Relaxed structures: Y5Au2Sb

In Y5Au2Sb, one Au atom in 8 was replaced by Li, Ag or In. All runs used one cell of 32 atoms, in which the atoms and the lattice relaxed.

Y5Au2Sb (I4/mcm), relaxed in r2SCAN (our DFT code):
{"group": "I4/mcm", "cell": {"a": 8.082, "c": 13.03}, "sites": [["Au", "8h", 0.1369, 0.3631, 0], ["Sb", "4a", 0, 0, 0.25], ["Y", "4c", 0, 0, 0], ["Y", "16l", 0.1561, 0.3439, 0.3584]]}

Y5Au2Sb (I4/mcm), relaxed in PBEsol (our DFT code):
{"group": "I4/mcm", "cell": {"a": 7.981, "c": 12.878}, "sites": [["Au", "8h", 0.1354, 0.3646, 0], ["Sb", "4a", 0, 0, 0.25], ["Y", "4c", 0, 0, 0], ["Y", "16l", 0.157, 0.343, 0.3573]]}

Y5Au2Sb (I4/mcm), relaxed in BEEF-vdW (VASP):
{"group": "I4/mcm", "cell": {"a": 8.107, "c": 13.064}, "sites": [["Au", "8h", 0.138, 0.362, 0], ["Sb", "4a", 0, 0, 0.25], ["Y", "4c", 0, 0, 0], ["Y", "16l", 0.1549, 0.3451, 0.3552]]}

Y5Au2Sb (I4/mcm), relaxed in HSE06 (our DFT code):
{"group": "I4/mcm", "cell": {"a": 8.111, "c": 12.975}, "sites": [["Au", "8h", 0.1357, 0.3643, 0], ["Sb", "4a", 0, 0, 0.25], ["Y", "4c", 0, 0, 0], ["Y", "16l", 0.1563, 0.3437, 0.3587]]}

Li substituting for Au in Y5Au2Sb (I4/mcm), 1 in 8, relaxed in r2SCAN (our DFT code):
{"group": "Amm2", "cell": {"a": 13.051, "b": 11.398, "c": 11.47}, "sites": [["Au", "2a", 0, 0, 0.1377], ["Au", "2a", 0, 0, 0.8621], ["Au", "2b", 0.5, 0, 0.3727], ["Au", "4d", 0, 0.1364, 0.5001], ["Au", "4e", 0.5, 0.1379, 0.0007], ["Li", "2b", 0.5, 0, 0.6294], ["Sb", "8f", 0.2506, 0.2486, 0.7492], ["Y", "4c", 0.1406, 0, 0.3439], ["Y", "4c", 0.1431, 0, 0.6545], ["Y", "4c", 0.3562, 0, 0.8504], ["Y", "4c", 0.3567, 0, 0.1557], ["Y", "4d", 0, 0.2489, 0.7504], ["Y", "4e", 0.5, 0.2436, 0.2517], ["Y", "8f", 0.14, 0.1557, 0.0008], ["Y", "8f", 0.3533, 0.1601, 0.4958]]}

Li substituting for Au in Y5Au2Sb (I4/mcm), 1 in 8, relaxed in PBEsol (our DFT code):
{"group": "Amm2", "cell": {"a": 12.894, "b": 11.264, "c": 11.313}, "sites": [["Au", "2a", 0, 0, 0.1358], ["Au", "2a", 0, 0, 0.8635], ["Au", "2b", 0.5, 0, 0.3739], ["Au", "4d", 0, 0.1351, 0.5], ["Au", "4e", 0.5, 0.1362, 0.0004], ["Li", "2b", 0.5, 0, 0.63], ["Sb", "8f", 0.2504, 0.2487, 0.749], ["Y", "4c", 0.1421, 0, 0.343], ["Y", "4c", 0.1442, 0, 0.6556], ["Y", "4c", 0.3546, 0, 0.8497], ["Y", "4c", 0.3559, 0, 0.1568], ["Y", "4d", 0, 0.2491, 0.7501], ["Y", "4e", 0.5, 0.2445, 0.2517], ["Y", "8f", 0.1416, 0.1566, 0.0004], ["Y", "8f", 0.3527, 0.1603, 0.4961]]}

Li substituting for Au in Y5Au2Sb (I4/mcm), 1 in 8, relaxed in BEEF-vdW (VASP):
{"group": "Amm2", "cell": {"a": 13.096, "b": 11.461, "c": 11.44}, "sites": [["Au", "2a", 0, 0, 0.1379], ["Au", "2a", 0, 0, 0.861], ["Au", "2b", 0.5, 0, 0.373], ["Au", "4d", 0, 0.1377, 0.5001], ["Au", "4e", 0.5, 0.1387, 0.9998], ["Li", "2b", 0.5, 0, 0.6315], ["Sb", "8f", 0.2501, 0.2498, 0.7496], ["Y", "4c", 0.1445, 0, 0.3446], ["Y", "4c", 0.1461, 0, 0.6545], ["Y", "4c", 0.3544, 0, 0.8471], ["Y", "4c", 0.3545, 0, 0.1547], ["Y", "4d", 0, 0.2497, 0.7495], ["Y", "4e", 0.5, 0.2452, 0.2519], ["Y", "8f", 0.1443, 0.1545, 0.9996], ["Y", "8f", 0.3513, 0.1572, 0.4989]]}

Li substituting for Au in Y5Au2Sb (I4/mcm), 1 in 8, relaxed in HSE06 (our DFT code):
{"group": "Amm2", "cell": {"a": 13.001, "b": 11.402, "c": 11.555}, "sites": [["Au", "2a", 0, 0, 0.1373], ["Au", "2a", 0, 0, 0.8641], ["Au", "2b", 0.5, 0, 0.3722], ["Au", "4d", 0, 0.1352, 0.5004], ["Au", "4e", 0.5, 0.1376, 0.0012], ["Li", "2b", 0.5, 0, 0.6279], ["Sb", "8f", 0.2508, 0.2478, 0.749], ["Y", "4c", 0.1399, 0, 0.3439], ["Y", "4c", 0.1431, 0, 0.6538], ["Y", "4c", 0.3557, 0, 0.8526], ["Y", "4c", 0.3567, 0, 0.1564], ["Y", "4d", 0, 0.2481, 0.7516], ["Y", "4e", 0.5, 0.2443, 0.2504], ["Y", "8f", 0.1394, 0.1561, 0.0022], ["Y", "8f", 0.3534, 0.1605, 0.4932]]}

Ag substituting for Au in Y5Au2Sb (I4/mcm), 1 in 8, relaxed in r2SCAN (our DFT code):
{"group": "Amm2", "cell": {"a": 13.032, "b": 11.406, "c": 11.465}, "sites": [["Ag", "2b", 0.5, 0, 0.635], ["Au", "2a", 0, 0, 0.1375], ["Au", "2a", 0, 0, 0.8628], ["Au", "2b", 0.5, 0, 0.3654], ["Au", "4d", 0, 0.1367, 0.5002], ["Au", "4e", 0.5, 0.1371, 0.0003], ["Sb", "8f", 0.2502, 0.2492, 0.7497], ["Y", "4c", 0.1411, 0, 0.3441], ["Y", "4c", 0.1423, 0, 0.6553], ["Y", "4c", 0.3572, 0, 0.8477], ["Y", "4c", 0.3578, 0, 0.1564], ["Y", "4d", 0, 0.2494, 0.7504], ["Y", "4e", 0.5, 0.2485, 0.2497], ["Y", "8f", 0.1409, 0.1561, 0.0007], ["Y", "8f", 0.3567, 0.158, 0.4974]]}

Ag substituting for Au in Y5Au2Sb (I4/mcm), 1 in 8, relaxed in PBEsol (our DFT code):
{"group": "Amm2", "cell": {"a": 12.887, "b": 11.27, "c": 11.311}, "sites": [["Ag", "2b", 0.5, 0, 0.6342], ["Au", "2a", 0, 0, 0.1357], ["Au", "2a", 0, 0, 0.8642], ["Au", "2b", 0.5, 0, 0.3669], ["Au", "4d", 0, 0.1352, 0.5001], ["Au", "4e", 0.5, 0.1356, 0.0003], ["Sb", "8f", 0.2501, 0.2493, 0.7496], ["Y", "4c", 0.1424, 0, 0.3432], ["Y", "4c", 0.1433, 0, 0.6564], ["Y", "4c", 0.356, 0, 0.8466], ["Y", "4c", 0.3568, 0, 0.1574], ["Y", "4d", 0, 0.2496, 0.7502], ["Y", "4e", 0.5, 0.2489, 0.2498], ["Y", "8f", 0.1422, 0.1569, 0.0004], ["Y", "8f", 0.3557, 0.1585, 0.4977]]}

Ag substituting for Au in Y5Au2Sb (I4/mcm), 1 in 8, relaxed in BEEF-vdW (VASP):
{"group": "Amm2", "cell": {"a": 13.081, "b": 11.447, "c": 11.489}, "sites": [["Ag", "2b", 0.5, 0, 0.6368], ["Au", "2a", 0, 0, 0.1384], ["Au", "2a", 0, 0, 0.8615], ["Au", "2b", 0.5, 0, 0.3646], ["Au", "4d", 0, 0.1378, 0.5001], ["Au", "4e", 0.5, 0.1382, 0.0003], ["Sb", "8f", 0.25, 0.2493, 0.7496], ["Y", "4c", 0.1444, 0, 0.3451], ["Y", "4c", 0.1455, 0, 0.6543], ["Y", "4c", 0.354, 0, 0.8483], ["Y", "4c", 0.3547, 0, 0.1555], ["Y", "4d", 0, 0.2496, 0.7503], ["Y", "4e", 0.5, 0.2487, 0.25], ["Y", "8f", 0.1442, 0.1549, 0.0004], ["Y", "8f", 0.3534, 0.1566, 0.4978]]}

Ag substituting for Au in Y5Au2Sb (I4/mcm), 1 in 8, relaxed in HSE06 (our DFT code):
{"group": "Amm2", "cell": {"a": 12.988, "b": 11.415, "c": 11.542}, "sites": [["Ag", "2b", 0.5, 0, 0.6336], ["Au", "2a", 0, 0, 0.1368], ["Au", "2a", 0, 0, 0.8645], ["Au", "2b", 0.5, 0, 0.3661], ["Au", "4d", 0, 0.1355, 0.5004], ["Au", "4e", 0.5, 0.1365, 0.0006], ["Sb", "8f", 0.2503, 0.2486, 0.7496], ["Y", "4c", 0.1406, 0, 0.344], ["Y", "4c", 0.1423, 0, 0.6548], ["Y", "4c", 0.3568, 0, 0.8496], ["Y", "4c", 0.3579, 0, 0.1568], ["Y", "4d", 0, 0.2489, 0.7513], ["Y", "4e", 0.5, 0.249, 0.2486], ["Y", "8f", 0.1403, 0.1566, 0.0018], ["Y", "8f", 0.3565, 0.1588, 0.4953]]}

In substituting for Au in Y5Au2Sb (I4/mcm), 1 in 8, relaxed in r2SCAN (our DFT code):
{"group": "Amm2", "cell": {"a": 13.003, "b": 11.49, "c": 11.512}, "sites": [["Au", "2a", 0, 0, 0.1388], ["Au", "2a", 0, 0, 0.8629], ["Au", "2b", 0.5, 0, 0.3651], ["Au", "4d", 0, 0.1364, 0.5], ["Au", "4e", 0.5, 0.1355, 0.0003], ["In", "2b", 0.5, 0, 0.6349], ["Sb", "8f", 0.2504, 0.2476, 0.7486], ["Y", "4c", 0.1401, 0, 0.3437], ["Y", "4c", 0.1419, 0, 0.6543], ["Y", "4c", 0.3554, 0, 0.8527], ["Y", "4c", 0.3587, 0, 0.1592], ["Y", "4d", 0, 0.2483, 0.7527], ["Y", "4e", 0.5, 0.2478, 0.2476], ["Y", "8f", 0.1391, 0.1552, 0.0028], ["Y", "8f", 0.3555, 0.1629, 0.4928]]}

In substituting for Au in Y5Au2Sb (I4/mcm), 1 in 8, relaxed in PBEsol (our DFT code):
{"group": "Amm2", "cell": {"a": 12.856, "b": 11.344, "c": 11.357}, "sites": [["Au", "2a", 0, 0, 0.1369], ["Au", "2a", 0, 0, 0.8637], ["Au", "2b", 0.5, 0, 0.3671], ["Au", "4d", 0, 0.1349, 0.4996], ["Au", "4e", 0.5, 0.1341, 0.0002], ["In", "2b", 0.5, 0, 0.6353], ["Sb", "8f", 0.2503, 0.2479, 0.7484], ["Y", "4c", 0.1415, 0, 0.3424], ["Y", "4c", 0.1433, 0, 0.6548], ["Y", "4c", 0.3534, 0, 0.8514], ["Y", "4c", 0.3574, 0, 0.1595], ["Y", "4d", 0, 0.2482, 0.7523], ["Y", "4e", 0.5, 0.2472, 0.2488], ["Y", "8f", 0.1403, 0.1561, 0.0024], ["Y", "8f", 0.3541, 0.1633, 0.4939]]}

In substituting for Au in Y5Au2Sb (I4/mcm), 1 in 8, relaxed in BEEF-vdW (VASP):
{"group": "Amm2", "cell": {"a": 13.027, "b": 11.528, "c": 11.538}, "sites": [["Au", "2a", 0, 0, 0.1396], ["Au", "2a", 0, 0, 0.861], ["Au", "2b", 0.5, 0, 0.364], ["Au", "4d", 0, 0.1374, 0.4998], ["Au", "4e", 0.5, 0.1368, 0.0002], ["In", "2b", 0.5, 0, 0.638], ["Sb", "8f", 0.2502, 0.248, 0.7487], ["Y", "4c", 0.1436, 0, 0.3447], ["Y", "4c", 0.1456, 0, 0.653], ["Y", "4c", 0.3521, 0, 0.8524], ["Y", "4c", 0.3552, 0, 0.1575], ["Y", "4d", 0, 0.2485, 0.752], ["Y", "4e", 0.5, 0.2473, 0.2486], ["Y", "8f", 0.1424, 0.154, 0.0022], ["Y", "8f", 0.3524, 0.1603, 0.4943]]}

In substituting for Au in Y5Au2Sb (I4/mcm), 1 in 8, relaxed in HSE06 (our DFT code):
{"group": "Amm2", "cell": {"a": 12.953, "b": 11.528, "c": 11.556}, "sites": [["Au", "2a", 0, 0, 0.138], ["Au", "2a", 0, 0, 0.8644], ["Au", "2b", 0.5, 0, 0.366], ["Au", "4d", 0, 0.1352, 0.5002], ["Au", "4e", 0.5, 0.1344, 0.0002], ["In", "2b", 0.5, 0, 0.6337], ["Sb", "8f", 0.2505, 0.2475, 0.7487], ["Y", "4c", 0.1396, 0, 0.3436], ["Y", "4c", 0.1417, 0, 0.6545], ["Y", "4c", 0.3557, 0, 0.8529], ["Y", "4c", 0.3592, 0, 0.1594], ["Y", "4d", 0, 0.2481, 0.7531], ["Y", "4e", 0.5, 0.2484, 0.2469], ["Y", "8f", 0.1387, 0.1553, 0.0034], ["Y", "8f", 0.356, 0.1633, 0.4919]]}
